Relaxed point defects in SnZrO4 (P2/c)

Each is one defect in a periodic cell, named by the atoms that it adds and removes. Nearby atoms may have rearranged, and its site needn't be the most stable one. Unless it was free, the lattice is the bulk crystal's, which may come from another functional.

Sn in place of one Zr atom (O64Sn17Zr15, charge -2), relaxed in r2SCAN:
96
Lattice="9.7501 -5.733 -0.1018 -9.7501 -5.733 0.1018 0.2033 -5.733 -10.4884" pbc="T T T"
O 3.946 -12.029 -10.163
O -5.783 -12.062 -10.063
O -0.923 -12.058 -10.122
O 3.729 -9.173 -10.104
O -0.904 -6.331 -10.098
O -1.131 -14.937 -10.043
O -5.986 -9.212 -10.007
O -1.125 -9.198 -10.038
Sn 0.178 -16.222 -9.178
Sn 2.617 -13.329 -9.204
Sn 0.194 -10.496 -9.178
Sn 5.04 -10.496 -9.232
Zr -2.267 -7.57 -9.16
Zr 2.617 -7.571 -9.205
Zr -2.251 -13.307 -9.149
Sn -4.695 -10.49 -9.133
O 6.361 -9.198 -8.371
O 1.473 -14.945 -8.305
O 6.154 -12.064 -8.281
O -3.383 -9.207 -8.266
O 1.497 -9.175 -8.307
O -3.614 -12.066 -8.211
O 1.283 -12.031 -8.243
O 1.26 -6.332 -8.249
O -0.975 -10.867 -7.472
O 3.946 -10.842 -7.476
O 3.697 -7.989 -7.469
O -0.963 -5.141 -7.479
O -1.208 -13.736 -7.415
O -5.831 -10.874 -7.439
O -1.174 -7.996 -7.42
O -6.045 -8.004 -7.343
Sn 0.139 -12.452 -6.56
Zr 2.556 -9.634 -6.589
Zr 7.428 -9.634 -6.65
Sn 0.128 -6.706 -6.562
Sn 5.007 -6.708 -6.616
Zr -7.179 -9.628 -6.473
Zr -2.306 -9.625 -6.53
Sn -4.754 -6.709 -6.497
O 1.447 -13.748 -5.668
O 6.101 -10.874 -5.655
O 1.426 -7.995 -5.692
O 6.305 -7.999 -5.74
O -3.658 -10.874 -5.592
O 1.23 -10.868 -5.602
O -3.433 -7.995 -5.634
O 1.206 -5.13 -5.638
O 3.648 -9.205 -4.852
O -1.006 -6.34 -4.869
O 3.855 -6.327 -4.935
O -1.002 -12.078 -4.838
O -1.235 -9.213 -4.793
O -5.877 -6.333 -4.773
O -1.229 -3.479 -4.807
O -6.099 -9.209 -4.749
Sn 4.953 -10.492 -3.981
Zr 2.516 -7.569 -3.963
Zr 7.389 -7.582 -4.012
Sn -4.794 -10.502 -3.889
Sn 0.072 -10.503 -3.931
Zr -7.236 -7.573 -3.859
Zr -2.359 -7.569 -3.908
Sn 0.078 -4.76 -3.942
O 1.373 -9.21 -3.07
O 6.263 -9.215 -3.115
O 6.027 -6.348 -3.084
O 1.38 -3.473 -3.07
O 1.169 -12.062 -2.99
O -3.481 -9.213 -3.027
O -3.718 -6.342 -2.953
O 1.156 -6.332 -3.046
O 3.581 -8.018 -2.256
O -1.071 -5.14 -2.267
O 3.803 -5.135 -2.315
O -1.062 -10.873 -2.23
O -1.292 -7.995 -2.178
O -5.923 -5.126 -2.181
O -1.278 -2.265 -2.179
O -6.15 -7.992 -2.126
Sn 4.887 -6.722 -1.358
Zr -2.419 -9.627 -1.291
Zr 2.456 -9.628 -1.348
Sn -4.848 -6.708 -1.258
Sn 0.034 -6.71 -1.319
Zr -2.399 -3.902 -1.269
Zr 2.47 -3.899 -1.332
Sn 0.02 -0.976 -1.307
O 1.326 -8.004 -0.472
O 6.233 -8.01 -0.502
O 1.329 -2.255 -0.454
O 1.112 -10.874 -0.383
O -3.552 -8.003 -0.396
O 1.084 -5.109 -0.439
O 6.018 -5.149 -0.442
O -3.753 -5.148 -0.34
